Relaxed structures from a DFT study of these cases:
- an O vacancy near the interface of amorphous Al2O3 on amorphous InGaZn4O7
- an O vacancy with added H near the interface of amorphous Al2O3 on amorphous InGaZn4O7

They can include metastable forms and reference structures, such as a clean host or a free molecule. Learned potentials proposed many of the starting structures, and made any amorphous part.

A periodic cell (Al52Ga11HIn11O154Zn44, charge +3), relaxed in r2SCAN:
273
Lattice="11 0 0 0 11 0 0 0 25.5228" pbc="T T T"
O 2.186 0.301 0.034
Zn 3.569 4.382 0.048
Al 3.621 1.335 0.058
Zn 0.546 1.297 0.196
O 5.53 3.913 0.177
O 8.556 7.736 0.179
Al 10.687 4.563 0.368
Zn 2.27 6.937 0.37
Zn 10.519 7.891 0.406
Zn 5.097 8.624 0.386
Ga 6.657 0.489 0.487
O 7.004 9.717 0.596
In 7.551 5.808 0.655
O 3.217 8.815 0.795
Zn 8.615 2.318 1.391
O 3 5.574 1.462
O 6.021 7.182 1.458
O 3.927 1.882 1.717
O 10.413 1.555 1.839
O 6.87 1.365 2.097
O 7.741 3.984 2.075
O 0.877 7.589 2.085
In 7.746 8.446 2.134
In 5.679 3.181 2.239
O 10.845 4.464 2.172
Zn 4.471 6.487 2.39
Zn 1.361 5.696 2.584
O 8.737 6.62 2.602
Zn 2.359 8.878 2.611
Zn 10.688 10.895 2.794
Ga 3.03 0.931 3.04
O 9.518 9.366 2.998
O 1.649 10.656 3.057
Zn 0.334 2.762 3.164
O 4.867 4.849 3.379
Zn 10.459 7.652 3.475
In 8.951 4.81 3.623
O 3.781 7.868 3.623
Zn 6.304 0.511 3.743
O 6.947 9.547 3.71
O 4.386 10.906 3.757
O 2.14 2.386 3.876
O 5.373 2.403 4.324
Zn 5.212 8.939 4.421
O 1.955 5.428 4.47
Ga 8.661 10.009 4.647
O 10.199 3.349 4.737
In 3.434 3.826 4.683
O 10.286 0.16 4.819
O 0.914 8.336 4.815
Zn 5.746 5.731 4.859
O 9.91 6.307 5.088
Zn 2.596 7.278 5.067
Zn 1.059 10.289 5.133
O 7.547 4.941 5.252
O 7.652 0.472 5.355
Zn 4.32 0.569 5.606
O 6.359 7.346 5.61
In 0.36 4.84 5.757
Zn 9.405 1.627 5.864
Ga 8.136 6.83 5.942
O 8.883 8.666 5.909
In 6.484 3.107 5.953
O 2.465 0.29 6.119
O 4.781 4.487 6.174
O 4.957 9.743 6.195
In 10.765 7.968 6.568
Zn 1.396 1.703 6.676
O 1.847 3.591 6.669
O 3.282 7.658 6.834
Zn 6.598 10.716 6.84
O 5.444 1.459 7.022
O 8.138 2.599 7.131
Zn 5.343 8.096 7.232
Zn 2.905 9.604 7.288
O 0.548 6.172 7.441
O 0.852 9.498 7.391
O 10.682 1.555 7.51
O 8.683 6.811 7.768
Zn 4.65 5.048 7.995
Zn 2.319 6.775 8.214
O 6.642 9.563 8.381
Zn 4.211 1.15 8.493
Zn 9.688 2.899 8.543
Ga 1.943 3.785 8.529
O 5.582 6.673 8.545
Zn 0.058 10.87 8.473
Zn 6.96 2.171 8.626
Zn 10.16 5.754 8.891
O 3.824 10.296 8.894
O 2.686 2.191 9.046
O 5.891 3.878 8.973
Zn 7.198 5.568 9.052
In 8.252 8.477 9.056
O 3.059 5.1 9.155
O 0.341 3.972 9.39
O 8.742 4.474 9.39
O 9.486 10.1 9.499
O 5.646 1.362 9.921
O 2.379 7.632 9.892
O 8.545 2.023 10.022
Zn 5.655 10.265 10.075
O 1.11 10.942 10.119
O 10.41 7.138 10.251
O 7.465 7.106 10.437
Zn 5.453 7.323 10.375
Ga 5.4 3.073 10.618
In 2.775 9.572 10.578
Ga 8.543 0.316 10.666
In 2.12 1.626 10.955
Ga 1.051 7.202 11.049
Ga 8.46 3.645 11.146
Zn 10.734 9.788 11.134
Zn 3.412 5.205 11.186
O 4.701 8.883 11.221
O 7.214 10.268 11.243
Zn 0.364 4.4 11.306
O 6.708 3.95 11.566
O 3.894 3.269 11.69
Zn 8.927 6.985 11.699
O 9.621 4.962 11.897
O 3.017 0.115 12.033
O 9.816 0.248 11.998
O 4.906 6.174 11.964
O 1.139 8.765 12.018
O 1.662 5.734 12.077
O 0.747 2.678 12.166
O 9.367 8.645 12.652
O 8.58 2.541 12.828
Zn 6.487 5.434 12.792
Ga 10.228 1.738 12.881
Zn 4.756 7.938 12.961
Zn 7.727 9.665 12.998
O 7.978 6.336 13.629
Zn 0.001 8.574 13.613
Zn 4.457 3.45 13.69
Al 2.957 10.925 13.728
Zn 9.739 5.541 13.772
O 3.033 7.481 13.89
Al 2.039 6.035 14.001
Zn 1.533 2.78 14.098
O 6.339 8.431 14.065
O 3.11 1.573 14.226
O 2.732 4.372 14.161
O 0.277 6.711 14.284
O 0.162 1.365 14.377
O 6.357 4.076 14.414
Ga 8.051 3.162 14.505
O 4.155 9.866 14.468
O 1.584 9.944 14.635
O 7.234 10.715 14.591
O 9.804 3.898 14.745
Al 7.583 7.469 14.969
H 3.581 1.944 15.077
Al 2.937 8.716 15.106
Al 5.802 9.871 15.246
Al 0.384 0.085 15.518
O 9.099 7.854 15.825
O 7.948 1.951 15.873
O 4.254 2.898 15.855
O 1.916 5.968 15.948
O 9.768 10.437 15.866
Al 8.163 0.231 15.96
Al 6.096 4.954 16.022
O 4.418 5.485 16.029
Al 3.005 4.311 16.101
Al 0.318 6.733 16.127
O 1.393 3.269 16.177
O 6.77 6.549 16.196
Al 10.69 3.862 16.261
O 5.328 0.192 16.557
O 3.226 8.267 16.723
O 6.421 8.973 16.679
O 10.271 5.527 16.836
O 7.56 4.268 16.908
O 0.456 8.319 16.94
Al 9.785 9.006 16.937
O 0.938 0.569 17.015
Al 4.821 1.788 17.111
O 9.879 2.902 17.395
Al 3.513 6.379 17.422
Al 1.598 2.033 17.547
Al 7.992 2.584 17.602
O 7.77 0.057 17.715
Al 8.675 5.426 17.687
Al 6.403 7.516 17.799
O 3.072 4.599 17.899
O 3.27 1.565 17.954
Al 1.946 8.594 17.987
Al 6.105 10.289 17.977
O 6.13 2.519 18.108
O 5.027 6.528 18.415
O 7.763 6.632 18.582
O 2.371 7.047 18.633
O 9.507 9.438 18.633
O 2.302 10.054 18.84
O 1.085 2.933 18.952
O 5.909 8.848 19.047
O 8.724 1.926 19.182
Al 10.185 3.071 19.217
O 9.147 4.58 19.209
O 5.15 0.235 19.307
Al 8.944 0.153 19.257
Al 3.371 0.391 19.28
Al 2.501 4.142 19.503
Al 5.732 3.11 19.728
O 0.75 8.428 20.013
O 3.94 3.079 20.122
O 6.445 4.702 20.075
O 1.125 5.249 20.097
Al 5.181 5.935 20.08
Al 10.006 8.512 20.051
O 10.685 0.265 20.241
Al 8.136 5.648 20.228
Al 2.034 6.889 20.36
Al 1.202 10.159 20.408
O 9.331 7.008 20.476
O 3.561 5.558 20.636
Al 5.018 8.644 20.57
O 7.761 10.753 20.554
O 2.452 0.445 20.796
Al 6.133 0.353 20.896
O 10.544 3.008 21.01
O 3.289 8.309 20.966
O 5.936 2.086 21.151
O 5.859 7.167 21.171
Al 0.578 4.348 21.477
O 9.566 9.188 21.648
O 5.264 9.996 21.643
Al 10.76 1.394 21.704
Al 4.276 2.621 21.867
O 2.192 3.745 22.079
O 8.37 5.571 22.068
O 1.817 6.627 22.155
Al 9.043 7.311 22.208
Al 8.407 10.449 22.235
O 0.964 10.052 22.329
O 9.234 1.095 22.519
Al 3.292 5.319 22.533
Al 2.365 0.307 22.588
O 3.979 1.134 22.777
O 4.723 4.082 22.822
Al 2.963 8.062 22.756
O 6.831 0.313 22.97
O 1.075 1.583 22.978
O 10.784 4.814 23.001
O 7.629 7.971 22.984
O 4.213 6.827 23.148
Al 5.976 7.227 23.078
O 10.439 7.495 23.307
O 7.559 3.378 23.399
Al 8.959 4.58 23.367
Al 10.63 9.314 23.378
Al 5.062 10.559 23.389
Al 7.9 1.654 23.531
O 3.251 9.839 23.498
Al 0.817 6.346 23.685
Al 1.657 3.241 23.805
O 8.97 9.936 23.907
Al 6.05 4.223 23.998
O 2.289 5.087 24.114
O 5.754 8.866 24.1
O 6.54 5.89 24.206
O 1.94 7.854 24.243
Al 7.703 8.88 24.562
O 3.05 2.723 24.76
Al 2.131 9.557 25.033
O 5.051 0.405 25.093
O 0.413 3.144 25.14
O 0.306 9.547 25.09
O 9.071 4.708 25.157
O 8.024 1.467 25.26
O 0.347 6.129 25.452

A periodic cell (Al52Ga11HIn11O154Zn44, charge +3), relaxed in r2SCAN:
273
Lattice="11 0 0 0 11 0 0 0 25.5228" pbc="T T T"
Al 3.638 1.339 0.027
Zn 3.581 4.389 0.044
Zn 0.561 1.307 0.182
O 5.537 3.911 0.162
O 8.57 7.739 0.175
Al 10.697 4.568 0.366
Zn 2.276 6.949 0.368
Zn 10.529 7.892 0.411
Zn 5.108 8.625 0.378
Ga 6.664 0.487 0.489
O 7.019 9.716 0.584
In 7.561 5.81 0.651
O 3.229 8.826 0.787
Zn 8.614 2.312 1.383
O 3.003 5.583 1.447
O 6.021 7.186 1.453
O 3.955 1.864 1.688
O 10.415 1.554 1.814
O 6.883 1.352 2.096
O 7.746 3.983 2.05
O 0.887 7.591 2.095
In 7.75 8.444 2.126
In 5.691 3.18 2.225
O 10.851 4.463 2.167
Zn 4.471 6.491 2.388
Zn 1.372 5.688 2.578
O 8.724 6.606 2.587
Zn 2.377 8.886 2.599
Zn 10.654 10.885 2.742
Ga 3.043 0.943 3.011
O 9.523 9.344 2.995
O 1.642 10.67 3.004
Zn 0.33 2.75 3.158
O 4.84 4.841 3.354
Zn 10.465 7.642 3.474
In 8.944 4.797 3.608
O 3.783 7.877 3.623
O 6.955 9.572 3.686
Zn 6.276 0.545 3.772
O 2.148 2.389 3.823
O 4.354 10.917 3.794
O 5.427 2.426 4.274
Zn 5.265 8.895 4.41
O 1.954 5.439 4.464
Ga 8.65 10.012 4.645
O 10.176 3.338 4.715
In 3.417 3.809 4.684
O 10.269 0.16 4.783
Zn 5.752 5.684 4.823
O 0.911 8.382 4.837
Zn 1.06 10.345 5.002
O 9.913 6.318 5.066
Zn 2.583 7.293 5.059
O 7.555 4.926 5.248
O 7.66 0.481 5.362
O 6.339 7.314 5.564
Zn 4.229 0.416 5.669
In 0.355 4.81 5.729
Zn 9.413 1.62 5.869
Ga 8.116 6.807 5.912
O 8.852 8.664 5.925
In 6.466 3.071 5.959
O 2.368 0.162 6.192
O 4.775 4.473 6.153
O 5.067 9.697 6.181
In 10.749 7.95 6.549
O 1.818 3.547 6.62
O 3.215 7.686 6.845
Zn 6.617 10.739 6.861
O 5.374 1.432 6.959
Zn 1.459 1.625 6.96
O 8.119 2.582 7.148
Zn 5.248 8.062 7.182
O 0.53 6.134 7.413
Zn 2.706 9.553 7.424
O 10.625 1.495 7.542
O 8.64 6.767 7.748
O 0.739 9.316 7.684
Zn 4.642 5.061 7.965
Zn 2.257 6.792 8.241
Zn 4.19 1.114 8.462
Ga 1.936 3.804 8.479
O 5.569 6.701 8.509
O 6.695 9.712 8.483
Zn 10.952 10.837 8.537
Zn 6.977 2.159 8.649
Zn 9.675 2.862 8.585
O 2.539 2.086 8.821
Zn 10.158 5.689 8.849
O 5.904 3.898 8.923
O 3.791 10.267 8.9
Zn 7.197 5.575 9.013
In 8.251 8.479 8.96
O 3.04 5.113 9.091
O 0.34 3.944 9.377
O 8.715 4.453 9.413
O 9.401 10.096 9.638
O 5.608 1.377 9.859
O 2.451 7.614 9.947
O 8.536 2.001 10.086
Zn 5.665 10.311 10.123
O 1.104 10.973 10.13
O 10.462 7.049 10.205
Zn 5.416 7.323 10.342
O 7.451 7.163 10.399
Ga 5.324 3.092 10.543
In 2.781 9.588 10.627
Ga 8.509 0.325 10.825
In 2.148 1.673 10.896
Ga 1.067 7.198 11.047
Zn 10.756 9.857 11.147
Ga 8.395 3.608 11.179
Zn 3.371 5.178 11.196
O 4.739 8.895 11.245
O 3.676 3.228 11.337
Zn 0.34 4.379 11.298
O 7.047 10.55 11.515
O 6.627 3.885 11.57
Zn 8.963 6.871 11.562
O 9.579 4.925 11.894
O 4.882 6.172 11.927
O 3.017 0.149 12.036
O 1.111 8.77 12.008
O 9.829 0.249 12.117
O 1.63 5.72 12.093
O 0.758 2.682 12.168
O 9.317 8.557 12.521
Zn 6.402 5.367 12.816
Zn 7.576 9.265 12.781
Ga 10.259 1.79 12.932
O 8.562 2.537 12.912
Zn 4.685 7.9 12.954
Zn 10.913 8.575 13.541
O 7.913 6.306 13.64
Zn 9.703 5.579 13.742
Al 3.042 0.063 13.751
O 2.972 7.503 13.872
H 7.083 0.506 13.977
Al 2.021 6.016 13.986
Zn 1.701 2.738 14.088
Zn 4.527 3.158 14.117
O 6.341 8.428 14.099
O 2.835 4.384 14.172
O 0.212 6.771 14.225
O 3.327 1.659 14.287
O 0.212 1.445 14.428
O 6.361 4.075 14.409
O 4.172 9.868 14.44
Ga 8.091 3.268 14.588
O 1.629 10.052 14.638
O 7.222 10.756 14.574
O 9.847 3.958 14.749
Al 7.539 7.38 15.019
Al 2.889 8.766 15.063
Al 5.74 9.833 15.287
Al 0.412 0.123 15.523
O 9.071 7.849 15.829
O 9.775 10.429 15.826
O 7.969 1.939 15.873
O 1.764 5.919 15.862
Al 8.219 0.247 16.026
O 4.329 5.72 16.004
O 4.636 3.285 16.145
Al 2.988 4.447 16.117
Al 5.91 4.842 16.087
Al 0.222 6.772 16.061
O 1.47 3.284 16.188
O 6.734 6.462 16.246
Al 10.771 3.921 16.252
O 5.387 0.212 16.546
O 3.196 8.317 16.687
O 6.465 8.972 16.664
O 10.236 5.56 16.838
O 7.536 4.228 16.891
O 0.444 8.338 16.905
Al 9.78 9.009 16.933
O 0.886 0.588 17.059
Al 4.892 1.833 17.122
O 9.921 2.949 17.36
Al 1.633 2.04 17.522
Al 3.561 6.474 17.472
Al 8.039 2.603 17.622
O 7.807 0.012 17.728
Al 8.642 5.403 17.662
Al 6.433 7.494 17.81
O 3.312 1.566 17.896
O 3.061 4.713 17.908
Al 1.929 8.638 17.953
Al 6.132 10.296 17.997
O 6.229 2.436 18.194
O 5.058 6.54 18.459
O 7.789 6.628 18.594
O 2.394 7.123 18.639
O 9.538 9.429 18.635
O 2.295 10.081 18.829
O 1.137 2.946 18.937
O 5.934 8.845 19.035
O 8.819 1.898 19.144
Al 10.24 3.079 19.186
O 9.134 4.549 19.188
Al 9 0.141 19.278
O 5.153 0.219 19.309
Al 3.379 0.412 19.261
Al 2.526 4.177 19.493
Al 5.77 3.106 19.755
O 0.767 8.438 20.029
O 3.964 3.09 20.096
O 6.468 4.704 20.09
O 1.14 5.271 20.088
Al 5.205 5.932 20.115
Al 10.028 8.499 20.054
Al 8.17 5.637 20.224
O 10.706 0.259 20.256
Al 2.04 6.921 20.358
Al 1.222 10.166 20.413
O 9.372 6.987 20.479
O 7.777 10.767 20.547
O 3.574 5.568 20.638
Al 5.032 8.65 20.564
O 2.473 0.455 20.793
Al 6.146 0.357 20.904
O 10.577 3.017 20.986
O 3.305 8.322 20.967
O 5.933 2.083 21.174
O 5.875 7.18 21.18
Al 0.602 4.358 21.465
O 9.57 9.185 21.638
O 5.28 9.996 21.639
Al 10.772 1.409 21.7
Al 4.259 2.634 21.862
O 2.22 3.744 22.066
O 8.385 5.57 22.066
O 1.831 6.636 22.15
Al 9.059 7.308 22.207
Al 8.424 10.455 22.23
O 0.981 10.056 22.336
O 9.244 1.108 22.509
Al 3.305 5.33 22.531
Al 2.376 0.315 22.589
O 3.982 1.143 22.782
O 4.734 4.093 22.809
Al 2.979 8.07 22.755
O 6.847 0.31 22.959
O 1.084 1.595 22.97
O 10.805 4.81 22.991
O 7.647 7.969 22.986
O 4.225 6.833 23.148
Al 5.991 7.235 23.083
O 10.455 7.497 23.303
O 7.571 3.382 23.391
Al 8.976 4.578 23.363
Al 10.646 9.315 23.381
Al 5.076 10.556 23.384
Al 7.907 1.657 23.525
O 3.269 9.839 23.491
Al 0.832 6.35 23.681
Al 1.665 3.254 23.797
O 8.989 9.942 23.899
Al 6.061 4.226 23.989
O 2.296 5.093 24.102
O 5.768 8.868 24.093
O 6.551 5.893 24.204
O 1.952 7.86 24.238
Al 7.722 8.885 24.559
O 3.059 2.736 24.75
Al 2.143 9.563 25.024
O 5.067 0.401 25.078
O 0.424 3.154 25.133
O 9.086 4.716 25.148
O 0.317 9.546 25.095
O 8.027 1.464 25.251
O 0.359 6.134 25.45
O 2.197 0.312 25.52

A periodic cell (Al52Ga11HIn11O154Zn44, charge +3), relaxed in r2SCAN:
273
Lattice="11 0 0 0 11 0 0 0 25.5228" pbc="T T T"
O 2.2 0.306 0.011
Al 3.639 1.337 0.025
Zn 3.577 4.381 0.041
Zn 0.561 1.3 0.18
O 5.534 3.904 0.163
O 8.571 7.737 0.178
Al 10.7 4.562 0.365
Zn 2.286 6.941 0.365
Zn 10.533 7.888 0.403
Zn 5.112 8.626 0.38
Ga 6.673 0.489 0.482
In 7.564 5.812 0.645
O 7.023 9.718 0.588
O 3.233 8.821 0.79
Zn 8.619 2.323 1.38
O 3.009 5.575 1.452
O 6.028 7.185 1.458
O 3.951 1.876 1.684
O 10.418 1.56 1.819
O 6.885 1.361 2.091
O 7.744 3.991 2.055
O 0.892 7.59 2.093
In 7.754 8.447 2.127
In 5.687 3.183 2.221
O 10.852 4.464 2.17
Zn 4.478 6.485 2.387
Zn 1.373 5.69 2.577
O 8.74 6.619 2.599
Zn 2.379 8.884 2.598
Zn 10.664 10.89 2.741
Ga 3.04 0.945 3.001
O 9.525 9.356 2.993
O 1.645 10.67 3.009
Zn 0.334 2.754 3.16
O 4.849 4.843 3.372
Zn 10.467 7.649 3.467
In 8.95 4.806 3.607
O 3.789 7.872 3.619
Zn 6.283 0.529 3.745
O 6.959 9.57 3.695
O 2.152 2.391 3.83
O 4.36 10.912 3.765
O 5.407 2.408 4.275
Zn 5.254 8.904 4.41
O 1.953 5.44 4.468
Ga 8.661 10.021 4.641
O 10.179 3.345 4.722
In 3.417 3.816 4.688
O 10.281 0.165 4.786
Zn 5.749 5.702 4.842
O 0.924 8.383 4.825
Zn 1.073 10.348 5.013
O 9.914 6.324 5.077
Zn 2.594 7.291 5.057
O 7.555 4.932 5.243
O 7.666 0.493 5.358
Zn 4.256 0.471 5.628
O 6.346 7.33 5.579
In 0.352 4.825 5.739
Zn 9.423 1.63 5.857
In 6.487 3.07 5.92
Ga 8.126 6.83 5.914
O 8.867 8.673 5.915
O 2.401 0.199 6.172
O 4.789 4.459 6.166
O 5.029 9.725 6.169
In 10.762 7.968 6.541
O 1.819 3.564 6.628
O 3.243 7.671 6.839
Zn 6.614 10.732 6.842
Zn 1.458 1.641 6.926
O 5.397 1.448 6.976
O 8.117 2.604 7.15
Zn 5.298 8.108 7.21
O 0.522 6.155 7.427
Zn 2.755 9.552 7.37
O 10.633 1.517 7.528
O 0.776 9.366 7.615
O 8.628 6.787 7.757
Zn 4.645 5.067 7.965
Zn 2.271 6.793 8.231
Zn 4.157 1.079 8.428
O 6.655 9.611 8.412
Zn 9.668 2.885 8.546
Ga 1.923 3.803 8.488
O 5.56 6.698 8.511
Zn 10.976 10.847 8.518
Zn 6.945 2.19 8.632
O 2.535 2.089 8.841
Zn 10.152 5.748 8.881
O 3.785 10.245 8.899
O 5.898 3.937 9.021
Zn 7.21 5.645 8.97
In 8.266 8.492 9.022
O 3.043 5.103 9.094
O 0.316 3.974 9.369
O 8.691 4.485 9.395
O 9.416 10.136 9.583
O 5.587 1.353 9.835
O 2.39 7.601 9.938
O 8.517 2.046 10.064
Zn 5.635 10.249 10.082
O 1.077 10.966 10.137
O 10.377 7.136 10.23
Zn 5.43 7.325 10.349
O 7.445 7.139 10.412
Ga 5.181 3.035 10.472
In 2.747 9.575 10.624
Ga 8.488 0.346 10.753
In 2.094 1.657 10.912
Ga 8.492 3.666 11.118
Ga 1.004 7.223 11.05
Zn 3.348 5.209 11.189
O 4.686 8.864 11.229
Zn 10.705 9.88 11.188
Zn 0.36 4.393 11.3
O 3.616 3.234 11.352
O 7.095 10.415 11.356
O 6.597 3.667 11.658
Zn 8.893 7.023 11.685
O 9.594 4.988 11.861
O 4.918 6.121 11.902
O 3.015 0.15 12.026
O 1.105 8.796 11.996
O 9.773 0.33 12.073
O 1.613 5.741 12.082
O 0.719 2.697 12.167
H 6.761 3.015 12.367
O 9.336 8.688 12.607
O 8.544 2.66 12.918
Zn 6.376 5.453 12.908
Ga 10.208 1.827 12.956
Zn 4.722 7.918 12.96
Zn 7.677 9.628 13.014
O 7.951 6.315 13.631
Zn 10.973 8.667 13.596
Al 3.048 0.047 13.743
Zn 9.738 5.567 13.729
O 2.985 7.485 13.859
Al 2.004 6.021 13.983
Zn 1.675 2.736 14.097
O 6.314 8.377 14.076
Zn 4.49 3.13 14.165
O 2.824 4.382 14.164
O 0.205 6.81 14.201
O 3.29 1.647 14.289
O 0.203 1.423 14.405
O 6.348 4.071 14.374
O 4.17 9.865 14.445
O 1.608 10.014 14.618
O 7.226 10.676 14.605
Ga 8.119 3.295 14.694
O 9.903 3.959 14.749
Al 7.527 7.405 15.018
Al 2.91 8.748 15.054
Al 5.788 9.851 15.254
Al 0.409 0.117 15.522
O 1.7 5.884 15.839
O 9.069 7.837 15.848
O 9.793 10.424 15.824
Al 8.179 0.202 15.947
O 8.023 1.916 15.894
O 4.311 5.72 15.999
Al 0.173 6.795 16.039
Al 2.966 4.459 16.119
Al 5.892 4.833 16.078
O 1.492 3.268 16.19
O 4.656 3.285 16.161
O 6.751 6.426 16.233
Al 10.815 3.955 16.27
O 5.378 0.204 16.56
O 3.172 8.28 16.679
O 6.379 8.911 16.67
O 7.571 4.195 16.811
O 10.222 5.573 16.842
O 0.433 8.337 16.909
Al 9.769 9.022 16.935
O 0.927 0.578 17.043
Al 4.916 1.819 17.137
O 9.96 2.964 17.358
Al 1.651 2.032 17.526
Al 3.563 6.478 17.483
Al 8.075 2.574 17.611
Al 8.626 5.394 17.641
O 7.812 10.956 17.697
Al 6.422 7.478 17.81
O 3.329 1.57 17.91
O 3.047 4.72 17.905
Al 1.918 8.626 17.945
Al 6.127 10.26 17.973
O 6.258 2.444 18.197
O 5.059 6.515 18.462
O 7.774 6.602 18.592
O 9.549 9.412 18.646
O 2.399 7.124 18.651
O 2.294 10.065 18.826
O 1.152 2.938 18.943
O 8.848 1.867 19.117
O 5.943 8.829 19.055
Al 10.251 3.07 19.178
O 9.108 4.522 19.169
Al 8.991 0.111 19.25
O 5.159 0.205 19.3
Al 3.384 0.392 19.253
Al 2.53 4.175 19.496
Al 5.782 3.101 19.758
O 0.77 8.424 20.047
O 3.977 3.097 20.098
O 6.47 4.697 20.104
O 1.139 5.267 20.09
Al 5.205 5.923 20.125
Al 10.034 8.485 20.059
Al 8.169 5.623 20.217
O 10.715 0.243 20.259
Al 2.038 6.92 20.365
Al 1.228 10.155 20.414
O 9.369 6.974 20.476
O 7.784 10.763 20.545
O 3.573 5.565 20.643
Al 5.037 8.642 20.573
O 2.485 0.439 20.79
Al 6.147 0.343 20.879
O 10.574 3.012 20.98
O 3.309 8.318 20.977
O 5.94 2.067 21.172
O 5.873 7.169 21.193
Al 0.601 4.351 21.463
O 9.569 9.171 21.642
O 5.288 9.994 21.643
Al 10.773 1.401 21.689
Al 4.269 2.625 21.859
O 2.218 3.74 22.066
O 8.389 5.557 22.065
O 1.833 6.63 22.157
Al 9.058 7.297 22.206
Al 8.429 10.452 22.227
O 0.99 10.043 22.341
O 9.249 1.103 22.509
Al 3.305 5.324 22.533
Al 2.381 0.306 22.585
O 3.986 1.139 22.785
O 4.736 4.085 22.811
Al 2.981 8.066 22.761
O 6.856 0.3 22.975
O 1.086 1.587 22.963
O 10.807 4.798 22.995
O 7.65 7.955 22.994
Al 5.991 7.227 23.089
O 4.225 6.826 23.16
O 10.455 7.487 23.306
O 7.572 3.374 23.395
Al 8.978 4.569 23.364
Al 10.649 9.306 23.378
Al 5.084 10.557 23.384
Al 7.914 1.65 23.526
O 3.275 9.836 23.498
Al 0.833 6.342 23.683
Al 1.662 3.245 23.792
O 8.994 9.935 23.899
Al 6.062 4.218 23.99
O 2.296 5.086 24.106
O 5.773 8.863 24.098
O 6.551 5.884 24.209
O 1.952 7.856 24.243
Al 7.724 8.882 24.556
O 3.055 2.729 24.746
Al 2.145 9.56 25.026
O 5.071 0.4 25.082
O 0.424 3.146 25.134
O 0.319 9.544 25.095
O 9.088 4.709 25.151
O 8.042 1.464 25.253
O 0.362 6.128 25.453
